Relaxed structures from a DFT study of these cases:
- an O vacancy with added 2 F near the interface of amorphous HfO2 on amorphous In2O3
- an O vacancy near the interface of amorphous HfO2 on amorphous In2O3

They can include metastable forms and reference structures, such as a clean host or a free molecule. Learned potentials proposed many of the starting structures, and made any amorphous part.

A periodic cell (F2Hf40In52O157, charge +1, net moment 1 μB), relaxed in r2SCAN:
251
Lattice="11 0 0 0 11 0 0 0 26.2338" pbc="T T T"
O 10.895 9.508 0.007
Hf 7.724 8.163 0.213
O 5.857 9.492 0.248
Hf 5.56 5.521 0.321
O 9.536 7.165 0.266
O 0.007 4.592 0.412
O 3.879 6.495 0.529
In 9.861 0.256 0.633
O 1.086 0.856 0.57
In 1.808 5.724 0.596
O 7.756 0.876 0.74
O 2.733 3.708 0.999
O 2.801 9.696 1.121
In 5.746 0.377 1.38
In 0.777 2.939 1.439
In 4.339 8.327 1.429
O 3.794 1.297 1.589
O 6.495 7.224 1.643
O 8.678 9.346 1.667
O 9.926 2.002 1.897
In 10.717 8.337 1.892
In 7.959 2.891 2.047
O 5.578 4.652 2.101
O 1.499 7.266 2.098
In 2.134 0.176 2.45
O 6.121 2.059 2.613
In 4.195 3.109 2.68
O 1.018 4.77 2.915
O 8.272 4.743 3.074
O 0.194 10.213 3.053
O 5.628 10.195 3.206
O 1.39 1.973 3.309
In 7.486 9.208 3.323
In 6.506 5.966 3.446
O 4.253 7.524 3.4
In 10.176 5.369 3.662
In 2.365 6.45 3.797
O 10.044 7.497 3.771
In 10.304 1.424 3.925
O 8.264 1.996 4.083
O 3.482 4.538 4.183
O 7.14 7.612 4.5
O 2.659 10.565 4.513
In 6.363 0.978 4.552
O 4.383 2.057 4.598
In 1.559 3.624 4.703
O 10.423 3.421 4.765
In 4.235 9.066 4.851
O 7.911 10.439 4.935
In 0.761 9.545 4.994
O 2.231 8.045 5.285
O 6.437 5.056 5.409
In 8.303 3.611 5.486
O 1.238 5.592 5.596
In 8.916 7.541 5.649
O 10.73 0.447 5.708
O 9.242 5.519 5.72
In 4.816 3.779 5.793
In 3.263 0.937 6.033
O 5.093 10.727 6.118
O 6.696 2.421 6.199
O 1.798 2.453 6.434
O 10.362 8.872 6.478
O 4.611 7.979 6.65
In 8.983 10.542 6.672
In 2.631 6.726 6.997
In 10.724 5.017 7.115
In 6.001 6.392 7.142
O 4.189 5.249 7.207
O 7.577 7.909 7.215
O 4.214 2.401 7.389
O 9.592 3.133 7.418
In 0.214 1.641 7.527
F 2.025 10.806 7.563
In 6.002 1.437 7.877
In 5.688 9.392 7.905
O 1.587 4.977 8.14
O 7.389 10.81 8.066
O 10.166 0.044 8.383
O 10.139 6.59 8.41
In 2.933 3.509 8.571
O 7.28 5.189 8.596
O 1.741 7.691 8.598
In 0.188 9.037 8.61
O 4.651 0.068 8.925
In 8.202 7.168 9.134
O 5.882 7.689 9.127
O 1.467 2.025 9.303
In 8.646 3.487 9.347
O 6.628 2.423 9.604
O 9.422 8.882 9.718
In 2.646 0.224 9.783
In 0.808 6.004 9.774
O 10.464 4.304 9.877
In 8.568 10.827 10.004
O 4.019 4.248 10.122
In 6.01 4.513 10.161
O 1.162 9.935 10.405
O 9.3 1.792 10.631
O 6.658 10.025 10.817
In 5.475 0.766 10.882
In 0.317 2.824 11.049
F 3.869 9.804 11.11
O 3.559 1.471 11.223
O 7.869 7.328 11.218
In 5.449 8.06 11.151
O 7.811 4.272 11.306
O 3.406 7.24 11.284
O 0.407 7.138 11.448
O 1.618 4.655 11.499
O 5.682 5.922 11.715
In 9.645 8.266 11.81
In 1.995 8.607 11.828
In 3.628 5.315 11.972
O 8.989 10.287 12.085
In 8.223 2.576 12.427
O 6.661 1.187 12.501
O 0.943 1.553 12.716
In 7.587 5.888 12.723
O 10.216 3.647 12.848
In 0.192 5.483 12.912
In 3.007 2.258 13.069
O 4.459 3.691 13.14
O 5.726 8.673 13.198
In 7.128 10.234 13.177
O 0.128 9.022 13.309
In 10.49 10.993 13.286
O 9.459 6.742 13.404
O 2.945 8.941 13.674
O 9.251 1.557 14.005
O 7.192 3.481 14.189
O 1.595 3.911 14.195
O 3.979 6.04 14.22
O 3.67 0.977 14.572
Hf 0.095 2.646 14.584
O 6.692 6.023 14.593
O 0.763 6.435 14.707
Hf 4.472 8.038 14.718
O 8.606 9.172 14.689
Hf 5.383 4.318 14.831
In 2.223 10.45 14.849
Hf 10.303 7.921 15.05
O 6.896 0.338 15.138
O 0.492 0.549 15.128
Hf 2.39 5.489 15.521
Hf 7.929 2.202 15.607
O 9.682 3.623 15.654
O 1.036 8.841 15.799
O 3.573 3.847 15.939
O 6.04 8.373 15.925
O 3.771 9.76 16.142
Hf 4.919 0.622 16.199
O 9.208 6.487 16.245
O 5.889 2.586 16.269
O 3.214 7.208 16.315
Hf 7.117 6.832 16.451
Hf 8.082 10.085 16.455
O 9.166 0.81 16.572
O 0.91 2.466 16.59
O 5.68 5.349 16.735
O 10.098 9.268 16.82
Hf 9.389 4.726 17.299
Hf 0.106 0.823 17.413
O 1.724 5.062 17.377
O 8.037 3.215 17.473
Hf 2.316 8.557 17.471
O 6.264 10.714 17.461
O 3.659 1.175 17.627
Hf 2.579 3.145 17.662
O 7.88 8.383 17.71
O 1.492 10.423 17.887
Hf 6.248 3.979 18.021
O 7.654 5.614 18.248
O 0.694 7.512 18.174
O 4.409 3.436 18.57
O 10.612 4.469 18.801
Hf 9.961 8.612 18.83
O 8.536 10.371 18.787
O 10.089 1.588 19.035
O 1.51 1.696 18.959
Hf 6.607 9.68 19.112
O 3.201 9.076 19.231
Hf 2.948 0.186 19.396
Hf 1.22 5.839 19.386
O 5.871 7.848 19.368
O 3.156 6.327 19.546
O 2.151 3.917 19.65
O 9.073 7.205 19.89
O 5.003 10.737 19.899
O 6.147 4.465 20.092
Hf 0.252 2.949 20.15
Hf 7.164 6.397 20.222
O 10.524 9.901 20.255
Hf 8.968 0.595 20.424
Hf 4.114 3.663 20.542
Hf 4.061 7.676 20.537
O 7.231 1.795 20.586
O 0.517 7.423 20.671
O 3.68 1.701 20.79
O 7.231 10.236 21.036
O 0.306 4.917 21.197
O 1.946 10.756 21.214
O 9.603 2.485 21.345
O 8.455 5.13 21.284
Hf 5.66 0.769 21.545
O 5.507 6.653 21.515
Hf 0.871 9.102 21.746
Hf 7.476 3.482 21.831
Hf 9.918 6.532 21.854
O 1.114 2.473 21.998
O 3.226 4.735 21.983
O 7.829 7.588 21.987
O 2.807 8.055 22.057
O 5.398 2.84 22.151
O 9.352 0.121 22.37
O 10.034 8.528 22.647
O 4.277 10.918 22.722
Hf 2.497 1.065 22.829
Hf 8.071 9.558 22.881
Hf 1.342 4.448 23.034
O 6.486 4.778 23.194
O 0.652 6.454 23.233
Hf 10.256 1.783 23.29
Hf 6.538 6.795 23.395
O 6.806 0.316 23.494
O 8.234 2.769 23.511
Hf 4.467 4.405 23.624
O 6.184 8.827 23.628
O 0.839 0.593 23.826
O 3.014 2.83 23.817
O 1.183 9.036 23.827
O 9.203 6.285 23.895
O 10.774 3.656 24.009
O 4.607 6.435 23.996
Hf 2.656 7.314 24.03
O 2.529 5.236 24.509
Hf 5.057 10.306 24.532
Hf 10.493 7.878 24.692
O 8.599 9.018 24.796
O 3.167 0.437 24.864
O 3.551 8.921 24.921
O 9.386 1.113 25.016
Hf 7.464 1.776 25.11
In 9.425 4.757 25.331
O 6.919 6.558 25.434
O 4.998 3.896 25.52
O 5.513 1.14 25.567
O 1.299 7.382 25.616
Hf 1.806 10.1 25.563
In 3.556 2.254 25.879
O 7.879 3.59 26.187

A periodic cell (F2Hf40In52O157, charge +1, net moment 1 μB), relaxed in r2SCAN:
251
Lattice="11 0 0 0 11 0 0 0 26.2338" pbc="T T T"
O 10.881 9.462 0.01
Hf 7.728 8.11 0.183
Hf 5.624 5.441 0.318
O 9.532 7.135 0.267
O 5.852 9.465 0.258
O 10.979 4.519 0.423
In 1.849 5.583 0.415
O 3.911 6.392 0.523
In 9.802 0.196 0.611
O 1.067 0.771 0.579
O 7.727 0.867 0.718
O 2.7 3.624 0.978
O 2.714 9.541 1.189
In 0.748 2.808 1.325
In 4.371 8.264 1.329
In 5.749 0.335 1.393
O 3.781 1.222 1.589
O 6.528 7.142 1.588
O 8.656 9.369 1.626
O 9.899 1.933 1.892
In 10.672 8.337 1.881
In 7.944 2.885 2.047
O 1.438 7.074 2.028
O 5.561 4.597 2.111
In 2.125 0.128 2.472
O 6.126 2.013 2.61
In 4.193 3.045 2.669
O 1.031 4.982 2.873
O 8.201 4.744 3.064
O 0.232 10.14 3.086
O 5.644 10.186 3.247
O 1.394 2.024 3.252
O 4.358 7.469 3.32
In 7.537 9.241 3.328
In 6.419 5.995 3.443
In 10.101 5.397 3.593
O 9.909 7.485 3.66
In 2.512 6.399 3.755
In 10.311 1.437 3.933
O 8.275 2.033 4.094
O 3.482 4.498 4.151
O 7.059 7.661 4.48
O 2.714 10.574 4.505
In 6.389 0.986 4.574
O 4.425 2.07 4.598
O 10.434 3.487 4.633
In 1.542 3.674 4.678
In 4.284 9.055 4.806
O 7.939 10.481 4.932
O 2.319 7.973 5.075
In 0.805 9.519 5.07
O 6.402 5.094 5.419
In 8.283 3.644 5.48
O 1.249 5.627 5.592
In 8.819 7.54 5.619
O 10.771 0.5 5.716
O 9.221 5.531 5.673
In 4.822 3.785 5.809
In 3.277 0.976 5.999
O 6.712 2.438 6.22
O 5.128 10.774 6.184
O 1.813 2.533 6.375
O 10.22 8.85 6.376
O 4.586 8.002 6.641
In 9.037 10.582 6.676
In 2.592 6.825 6.977
F 1.661 9.389 7.01
In 10.731 5.06 7.052
O 4.128 5.265 7.208
In 5.95 6.389 7.201
O 7.519 7.883 7.218
O 4.24 2.426 7.402
O 9.63 3.17 7.401
In 0.29 1.698 7.567
F 2.229 0.437 7.769
In 5.99 1.39 7.863
In 5.698 9.383 7.921
O 1.504 4.902 8.135
O 7.433 10.806 8.086
O 10.256 0.057 8.384
O 10.143 6.59 8.37
In 2.975 3.599 8.538
O 7.271 5.173 8.609
In 0.294 8.984 8.602
O 1.778 7.514 8.745
O 4.678 0.021 9.064
In 8.245 7.164 9.104
O 5.879 7.673 9.13
In 8.66 3.499 9.335
O 1.478 2.178 9.436
O 6.616 2.409 9.593
O 9.498 8.873 9.709
In 2.642 0.395 9.848
In 0.782 5.944 9.796
O 10.395 4.364 10.014
In 8.651 10.826 9.986
O 4.026 4.199 10.184
In 6.018 4.494 10.195
O 1.357 9.901 10.372
O 9.306 1.814 10.61
In 5.604 0.844 10.883
O 6.671 10.016 10.855
In 0.308 2.871 11.122
O 7.897 7.307 11.196
In 5.655 8.017 11.186
O 7.813 4.267 11.314
O 3.559 7.424 11.303
O 3.644 1.166 11.477
O 0.417 7.143 11.461
O 1.652 4.733 11.555
O 5.723 5.906 11.741
In 9.661 8.271 11.83
In 1.967 8.573 11.882
In 3.652 5.42 11.985
O 9.037 10.301 12.055
In 8.277 2.604 12.446
O 6.738 1.214 12.526
O 0.936 1.573 12.762
In 7.647 5.867 12.755
O 10.219 3.684 12.891
In 0.191 5.521 12.964
In 3 2.303 13.133
O 4.465 3.722 13.13
O 5.834 8.68 13.205
In 7.187 10.268 13.21
O 0.208 9.038 13.294
O 9.474 6.801 13.431
In 10.438 10.961 13.408
O 3.122 9.085 13.555
O 9.26 1.584 14.034
O 7.212 3.521 14.189
O 1.614 3.914 14.223
O 3.968 6.102 14.173
O 3.631 1.038 14.649
Hf 0.115 2.654 14.621
O 6.692 6.052 14.591
Hf 4.529 8.111 14.724
O 8.774 9.351 14.657
Hf 5.402 4.341 14.819
O 0.769 6.425 14.76
In 2.245 10.442 14.825
Hf 10.439 8.033 15.137
O 6.889 0.366 15.153
O 0.497 0.552 15.168
Hf 2.436 5.523 15.533
Hf 7.932 2.222 15.625
O 9.689 3.659 15.657
O 1.202 8.834 15.717
O 6.195 8.456 15.848
O 3.592 3.869 15.936
O 3.865 9.762 16.087
Hf 4.929 0.632 16.204
O 5.9 2.619 16.268
O 9.223 6.553 16.275
O 3.35 7.192 16.347
Hf 7.143 6.851 16.459
Hf 8.077 10.084 16.48
O 9.134 0.841 16.597
O 0.891 2.464 16.615
O 5.699 5.372 16.725
O 10.045 9.374 16.891
Hf 9.401 4.757 17.293
Hf 0.089 0.773 17.403
O 1.746 5.071 17.382
Hf 2.273 8.535 17.382
O 8.047 3.246 17.48
O 6.257 10.733 17.492
O 3.67 1.181 17.645
Hf 2.574 3.133 17.65
O 7.843 8.38 17.772
O 1.523 10.426 17.872
Hf 6.246 3.994 18.008
O 0.664 7.495 18.135
O 7.655 5.625 18.253
O 4.402 3.457 18.558
O 10.614 4.46 18.796
Hf 9.916 8.623 18.799
O 8.493 10.384 18.822
O 10.079 1.563 19.045
O 1.497 1.677 18.959
Hf 6.582 9.673 19.122
O 3.166 9.043 19.202
Hf 2.928 0.157 19.366
Hf 1.218 5.831 19.364
O 5.846 7.833 19.364
O 2.133 3.893 19.645
O 3.161 6.259 19.586
O 9.083 7.18 19.901
O 4.965 10.704 19.917
Hf 0.24 2.928 20.128
O 6.15 4.456 20.092
Hf 7.162 6.395 20.203
O 10.514 9.886 20.247
Hf 8.949 0.591 20.429
Hf 4.096 3.668 20.523
Hf 4.04 7.675 20.497
O 7.212 1.785 20.597
O 0.539 7.403 20.663
O 3.684 1.7 20.779
O 7.193 10.23 21.063
O 0.29 4.901 21.196
O 1.94 10.746 21.213
O 9.586 2.482 21.349
O 8.44 5.127 21.293
Hf 5.625 0.768 21.524
O 5.493 6.642 21.498
Hf 0.863 9.089 21.721
Hf 7.465 3.478 21.827
Hf 9.92 6.519 21.828
O 1.099 2.455 21.993
O 3.205 4.707 21.998
O 7.819 7.585 21.992
O 2.817 8.066 22.05
O 5.384 2.842 22.156
O 9.34 0.107 22.377
O 10.038 8.508 22.64
O 4.27 10.918 22.738
Hf 2.47 1.038 22.822
Hf 8.065 9.541 22.877
Hf 1.329 4.425 23.004
O 6.477 4.766 23.203
O 0.684 6.447 23.217
Hf 10.245 1.771 23.281
Hf 6.486 6.79 23.352
O 6.805 0.307 23.53
O 8.229 2.783 23.525
Hf 4.467 4.362 23.609
O 6.178 8.817 23.645
O 0.818 0.581 23.825
O 3.018 2.785 23.819
O 1.187 9.02 23.824
O 9.251 6.256 23.895
O 10.784 3.634 24.018
O 4.567 6.407 23.953
Hf 2.653 7.296 23.988
O 2.505 5.197 24.52
Hf 5.048 10.292 24.526
Hf 10.496 7.843 24.672
O 8.613 8.997 24.79
O 3.142 0.374 24.888
O 9.375 1.127 25.025
O 3.559 8.869 24.957
Hf 7.437 1.757 25.091
In 9.4 4.708 25.306
O 6.91 6.536 25.384
O 4.99 3.848 25.509
O 5.489 1.109 25.578
O 1.31 7.36 25.618
Hf 1.801 10.025 25.579
In 3.569 2.197 25.862
O 7.821 3.613 26.2

A periodic cell (F2Hf40In52O157, charge +2), relaxed in r2SCAN:
251
Lattice="11 0 0 0 11 0 0 0 26.2338" pbc="T T T"
O 10.906 9.509 0.013
Hf 7.735 8.165 0.205
Hf 5.6 5.508 0.317
O 9.543 7.166 0.264
O 5.869 9.495 0.256
O 0.014 4.583 0.422
In 1.841 5.691 0.538
O 3.909 6.477 0.519
In 9.858 0.254 0.627
O 1.098 0.849 0.574
O 7.764 0.889 0.735
O 2.744 3.698 0.999
O 2.789 9.662 1.148
In 5.763 0.378 1.384
In 0.787 2.92 1.42
In 4.363 8.316 1.4
O 3.807 1.289 1.593
O 6.518 7.213 1.633
O 8.691 9.356 1.661
O 9.938 1.994 1.899
In 10.726 8.341 1.882
In 7.973 2.891 2.04
O 5.598 4.641 2.1
O 1.493 7.212 2.078
In 2.151 0.175 2.458
O 6.14 2.054 2.621
In 4.215 3.103 2.679
O 1.031 4.781 2.922
O 8.278 4.733 3.092
O 0.219 10.204 3.057
O 5.643 10.197 3.215
O 1.404 1.981 3.302
In 7.503 9.216 3.317
In 6.509 5.973 3.439
O 4.275 7.52 3.38
In 10.182 5.375 3.644
In 2.401 6.446 3.789
O 10.063 7.499 3.756
In 10.321 1.424 3.925
O 8.288 2.001 4.087
O 3.502 4.539 4.178
O 7.155 7.617 4.49
O 2.682 10.568 4.515
In 6.384 0.981 4.553
O 4.397 2.062 4.6
In 1.587 3.62 4.699
O 10.45 3.429 4.765
In 4.261 9.069 4.829
O 7.935 10.441 4.933
In 0.787 9.546 4.998
O 2.257 8.041 5.268
O 6.45 5.065 5.402
In 8.311 3.632 5.464
O 1.278 5.59 5.592
In 8.934 7.551 5.629
O 10.752 0.449 5.708
O 9.265 5.531 5.705
In 4.833 3.782 5.795
In 3.286 0.938 6.034
O 5.122 10.734 6.111
O 6.714 2.437 6.19
O 1.818 2.452 6.432
O 10.387 8.867 6.481
O 4.635 7.983 6.632
In 9.007 10.544 6.669
In 2.662 6.718 6.982
In 10.76 5.011 7.076
In 6.028 6.402 7.121
O 4.22 5.256 7.213
O 7.604 7.914 7.202
O 4.234 2.403 7.388
O 9.619 3.151 7.422
In 0.23 1.653 7.526
F 2.049 10.789 7.548
In 6.033 1.448 7.864
In 5.714 9.411 7.869
O 1.602 4.956 8.135
O 7.419 10.82 8.068
O 10.189 0.053 8.379
O 10.149 6.524 8.426
In 2.946 3.492 8.578
O 7.297 5.204 8.592
O 1.731 7.659 8.573
In 0.225 9.062 8.597
O 4.683 0.081 8.912
In 8.224 7.18 9.121
O 5.913 7.728 9.111
O 1.48 2.013 9.304
In 8.673 3.511 9.349
O 6.639 2.439 9.597
O 9.456 8.874 9.7
In 2.678 0.219 9.763
In 0.836 5.972 9.779
O 10.491 4.291 9.933
In 8.617 10.835 9.999
O 4.035 4.227 10.129
In 6.021 4.521 10.143
O 1.206 9.915 10.353
O 9.305 1.811 10.618
O 6.674 10.068 10.834
In 5.496 0.821 10.853
In 0.334 2.769 11.081
In 5.451 8.075 11.117
F 3.897 9.773 11.068
O 3.569 1.453 11.219
O 3.402 7.208 11.191
O 7.886 7.355 11.199
O 7.814 4.291 11.31
O 0.428 7.115 11.44
O 1.636 4.636 11.514
O 5.685 5.945 11.686
In 9.685 8.269 11.808
In 2.005 8.595 11.789
In 3.64 5.301 11.973
O 9.015 10.284 12.059
In 8.265 2.598 12.433
O 6.691 1.207 12.478
In 7.601 5.928 12.7
O 0.948 1.53 12.764
O 10.225 3.641 12.86
In 0.197 5.479 12.922
In 2.998 2.242 13.065
O 4.478 3.659 13.118
In 7.136 10.24 13.143
O 5.783 8.631 13.16
O 0.223 9 13.284
O 9.475 6.769 13.404
In 10.339 10.855 13.532
O 3.037 8.914 13.589
O 9.251 1.558 14.026
O 7.203 3.418 14.201
O 1.615 3.905 14.194
O 3.961 6.03 14.163
O 3.669 0.937 14.55
O 6.671 5.959 14.548
Hf 0.129 2.621 14.576
O 8.817 9.344 14.624
O 0.769 6.383 14.749
Hf 4.475 8.018 14.684
Hf 5.398 4.246 14.817
In 2.223 10.396 14.757
O 6.903 0.298 15.113
Hf 10.408 7.921 15.111
O 0.518 0.541 15.183
Hf 2.428 5.46 15.517
Hf 7.949 2.149 15.633
O 9.688 3.567 15.669
O 6.218 8.389 15.708
O 1.109 8.873 15.762
O 3.596 3.805 15.919
O 3.827 9.714 16.081
Hf 4.925 0.596 16.18
O 9.166 6.423 16.199
O 5.899 2.544 16.265
O 3.32 7.164 16.313
Hf 7.136 6.75 16.408
Hf 8.073 10.016 16.452
O 9.184 0.73 16.594
O 0.937 2.486 16.588
O 5.699 5.298 16.713
O 9.909 8.997 16.921
Hf 9.395 4.691 17.294
Hf 0.127 0.85 17.428
O 1.801 5.044 17.388
Hf 2.334 8.565 17.364
O 8.047 3.176 17.493
O 6.282 10.739 17.467
O 3.62 1.105 17.598
O 7.609 8.363 17.649
Hf 2.606 3.115 17.661
Hf 6.266 3.95 18.032
O 1.347 10.347 18
O 0.788 7.453 18.116
O 7.664 5.595 18.241
O 4.438 3.368 18.569
O 10.646 4.471 18.777
O 8.575 10.265 18.823
O 10.078 1.602 19.032
O 1.515 1.688 18.958
Hf 10.184 8.629 18.959
Hf 6.61 9.689 19.123
O 3.212 9.062 19.174
Hf 2.941 0.161 19.406
Hf 1.274 5.825 19.351
O 5.856 7.869 19.402
O 2.169 3.897 19.646
O 3.207 6.268 19.601
O 9.061 7.281 19.845
O 4.993 10.734 19.91
Hf 0.256 2.958 20.143
O 6.148 4.485 20.084
Hf 7.171 6.42 20.206
Hf 8.975 0.588 20.429
O 10.565 10 20.366
Hf 4.121 3.677 20.535
Hf 4.057 7.695 20.524
O 7.237 1.812 20.58
O 0.484 7.522 20.58
O 3.689 1.706 20.793
O 7.226 10.261 21.05
O 0.325 4.96 21.168
O 1.992 10.754 21.235
O 9.612 2.503 21.343
O 8.473 5.158 21.257
Hf 5.66 0.789 21.536
O 5.515 6.671 21.511
Hf 7.493 3.502 21.82
Hf 9.923 6.567 21.84
Hf 0.903 9.133 21.796
O 1.125 2.499 21.993
O 3.231 4.734 21.99
O 7.845 7.598 21.984
O 5.408 2.862 22.145
O 2.808 8.074 22.056
O 9.32 0.163 22.394
O 10.043 8.552 22.658
O 4.293 10.942 22.736
Hf 2.513 1.09 22.831
Hf 8.074 9.581 22.89
Hf 1.35 4.476 23.011
O 6.501 4.798 23.182
O 0.69 6.504 23.174
Hf 10.266 1.809 23.288
Hf 6.53 6.816 23.378
O 6.815 0.332 23.52
O 8.24 2.796 23.51
Hf 4.483 4.409 23.614
O 6.193 8.844 23.632
O 0.844 0.603 23.801
O 3.036 2.838 23.824
O 9.251 6.295 23.886
O 1.2 9.052 23.855
O 10.787 3.687 23.998
O 4.604 6.444 23.976
Hf 2.668 7.326 24.028
O 2.522 5.246 24.511
Hf 5.068 10.324 24.536
Hf 10.5 7.891 24.693
O 8.613 9.036 24.804
O 3.171 0.442 24.874
O 3.565 8.925 24.941
O 9.405 1.157 25.028
Hf 7.471 1.792 25.102
In 9.434 4.766 25.33
O 6.931 6.569 25.415
O 5.014 3.9 25.51
O 5.52 1.15 25.579
O 1.299 7.367 25.61
Hf 1.822 10.109 25.582
In 3.58 2.259 25.877
O 7.873 3.62 26.193

A periodic cell (F2Hf40In52O157, charge +2), relaxed in r2SCAN:
251
Lattice="11 0 0 0 11 0 0 0 26.2338" pbc="T T T"
O 7.783 3.722 0.007
O 10.884 9.504 0.001
O 9.565 7.139 0.231
Hf 7.732 8.11 0.233
Hf 5.826 5.358 0.34
O 5.83 9.392 0.314
O 0.006 4.572 0.44
In 1.892 5.619 0.434
O 4.063 6.283 0.418
O 1.05 0.863 0.574
In 9.811 0.243 0.655
O 7.727 0.916 0.742
O 2.731 3.66 0.989
In 4.085 8.203 1.139
O 2.737 9.749 1.092
In 5.742 0.295 1.427
In 0.77 2.91 1.428
O 3.807 1.271 1.609
O 6.802 6.912 1.562
O 8.704 9.401 1.614
In 10.855 8.308 1.849
O 9.919 1.989 1.939
O 1.714 7.239 1.885
In 7.942 2.867 2.088
O 5.642 4.54 2.144
In 2.138 0.189 2.48
O 6.153 1.967 2.654
In 4.24 3.058 2.699
O 1.02 4.816 2.937
O 4.444 7.435 3.147
O 0.297 10.139 3.078
O 8.22 4.662 3.22
O 1.408 2.009 3.313
In 7.635 9.306 3.335
O 5.722 10.226 3.333
In 6.408 6.024 3.452
In 10.139 5.386 3.593
In 2.496 6.366 3.595
O 10.019 7.485 3.628
In 10.358 1.491 3.988
O 8.319 1.981 4.136
O 3.535 4.539 4.15
O 7.12 7.7 4.435
O 2.821 10.586 4.508
In 6.442 1.002 4.622
O 4.468 2.104 4.632
In 4.334 9.005 4.601
In 1.593 3.697 4.701
O 10.456 3.501 4.839
O 2.369 7.976 4.896
In 0.897 9.551 5.047
O 7.992 10.434 5.032
In 8.286 3.698 5.428
O 6.377 5.169 5.441
In 8.874 7.62 5.576
O 10.88 0.51 5.728
O 9.207 5.607 5.661
O 1.335 5.657 5.666
In 4.836 3.816 5.832
In 3.363 0.982 6.019
O 6.75 2.524 6.232
O 5.285 10.922 6.279
O 1.928 2.545 6.377
O 10.33 8.86 6.402
O 4.65 8.055 6.48
In 9.159 10.629 6.698
In 2.677 6.964 6.819
In 10.735 5.089 6.961
F 1.838 9.251 6.981
O 4.09 5.313 7.234
In 5.958 6.429 7.17
O 7.553 7.952 7.188
O 4.311 2.462 7.457
O 9.628 3.2 7.501
In 0.366 1.839 7.579
F 2.281 0.383 7.732
In 5.813 9.441 7.755
In 6.087 1.443 7.889
O 7.581 10.862 8.216
O 10.443 0.095 8.346
O 1.208 4.512 8.273
O 10.137 6.577 8.362
In 2.998 3.659 8.488
In 0.359 8.873 8.517
O 7.244 5.248 8.65
O 1.795 7.334 8.65
O 5.822 7.763 9.002
O 4.79 0.015 9.095
In 8.257 7.209 9.062
In 8.694 3.622 9.375
O 1.506 2.125 9.479
O 6.68 2.451 9.624
O 9.553 8.913 9.653
In 2.683 0.377 9.804
In 0.746 5.883 9.761
In 9.013 10.982 9.9
O 3.992 4.209 10.19
In 5.987 4.46 10.187
O 1.405 9.839 10.256
O 10.267 4.521 10.368
O 9.408 1.915 10.632
In 5.573 0.808 10.91
In 5.435 7.943 11.005
In 0.356 2.876 11.13
O 7.802 7.413 11.131
O 3.429 7.367 11.286
O 7.725 4.315 11.391
O 0.359 7.135 11.406
O 3.614 1.185 11.465
O 1.621 4.697 11.593
O 5.983 9.823 11.556
O 5.634 5.961 11.697
In 9.615 8.294 11.759
In 1.881 8.571 11.831
In 3.589 5.369 11.991
O 8.963 10.323 11.95
O 6.83 1.251 12.412
In 8.316 2.669 12.476
In 7.54 5.979 12.695
O 0.909 1.521 12.795
In 0.062 5.525 12.864
O 10.213 3.652 12.991
In 2.979 2.274 13.127
O 4.461 3.704 13.146
O 0.199 9.034 13.237
In 7.174 10.346 13.223
O 9.384 6.851 13.384
O 3.107 9.083 13.493
In 10.333 10.895 13.463
O 6.071 8.539 13.874
O 9.228 1.54 14.059
O 3.74 6.125 14.103
O 1.641 3.82 14.229
O 7.2 3.4 14.27
O 6.567 5.939 14.534
O 3.645 0.975 14.625
Hf 0.114 2.598 14.623
O 8.85 9.439 14.6
O 0.676 6.338 14.73
Hf 4.217 8.021 14.748
In 2.197 10.45 14.783
Hf 5.404 4.198 14.85
O 6.889 0.313 15.142
Hf 10.405 7.965 15.119
O 0.463 0.509 15.209
O 6.274 8.454 15.358
Hf 2.341 5.403 15.503
Hf 7.94 2.14 15.678
O 9.677 3.53 15.733
O 1.17 8.827 15.692
O 3.584 3.822 15.955
O 3.801 9.677 16.105
Hf 4.904 0.62 16.229
O 9.116 6.394 16.177
O 5.868 2.536 16.298
Hf 7.131 6.713 16.386
O 3.292 7.107 16.367
Hf 8.088 10.021 16.481
O 9.171 0.738 16.648
O 0.936 2.453 16.612
O 5.681 5.287 16.721
O 9.839 8.938 16.908
Hf 9.364 4.681 17.32
O 1.719 5.009 17.379
Hf 2.266 8.541 17.383
Hf 0.101 0.838 17.458
O 8.016 3.17 17.537
O 7.246 8.384 17.466
O 6.282 10.82 17.491
O 3.565 1.077 17.621
Hf 2.579 3.106 17.685
O 1.257 10.29 18.03
Hf 6.236 3.943 18.054
O 0.738 7.409 18.078
O 7.63 5.604 18.225
O 4.417 3.33 18.587
O 10.602 4.442 18.799
O 8.537 10.176 18.799
Hf 10.174 8.629 18.946
O 1.48 1.663 18.984
O 10.039 1.577 19.056
Hf 6.551 9.682 19.105
O 3.184 9.063 19.166
Hf 1.233 5.798 19.344
Hf 2.909 0.146 19.438
O 5.82 7.88 19.447
O 2.14 3.881 19.646
O 3.155 6.27 19.556
O 8.992 7.313 19.791
O 4.961 10.737 19.92
O 6.129 4.466 20.085
Hf 0.216 2.933 20.162
Hf 7.136 6.418 20.206
Hf 8.939 0.555 20.444
O 10.521 10.001 20.373
O 0.437 7.511 20.539
Hf 4.022 7.672 20.507
O 7.21 1.802 20.596
Hf 4.106 3.65 20.553
O 3.65 1.688 20.822
O 7.208 10.251 21.041
O 0.288 4.936 21.163
O 8.455 5.146 21.232
O 1.944 10.752 21.249
O 9.574 2.482 21.363
O 5.461 6.619 21.471
Hf 5.644 0.774 21.556
Hf 7.47 3.5 21.83
Hf 9.895 6.551 21.833
Hf 0.865 9.116 21.78
O 1.088 2.483 22.004
O 3.197 4.711 21.977
O 7.809 7.571 21.983
O 2.775 8.102 22.021
O 5.385 2.848 22.151
O 9.292 0.153 22.414
O 10.013 8.534 22.634
O 4.266 10.918 22.744
Hf 2.491 1.087 22.839
Hf 8.053 9.562 22.899
Hf 1.323 4.458 22.995
O 0.722 6.514 23.094
O 6.464 4.808 23.164
Hf 10.225 1.811 23.317
Hf 6.43 6.833 23.342
O 6.786 0.344 23.533
O 8.206 2.813 23.538
Hf 4.452 4.407 23.622
O 6.147 8.865 23.592
O 3.011 2.832 23.819
O 1.173 9.073 23.834
O 0.82 0.623 23.853
O 9.316 6.265 23.867
O 4.514 6.462 23.866
O 10.767 3.687 24.009
Hf 2.616 7.326 23.977
O 2.498 5.226 24.497
Hf 5.036 10.306 24.545
Hf 10.479 7.889 24.679
O 8.591 9.009 24.787
O 3.163 0.449 24.855
O 3.525 8.893 24.988
O 9.355 1.181 25.058
Hf 7.412 1.804 25.12
O 6.914 6.588 25.32
In 9.431 4.789 25.36
O 5.067 3.811 25.464
Hf 1.747 10.182 25.547
O 5.501 1.074 25.62
O 1.265 7.315 25.552
In 3.591 2.243 25.886
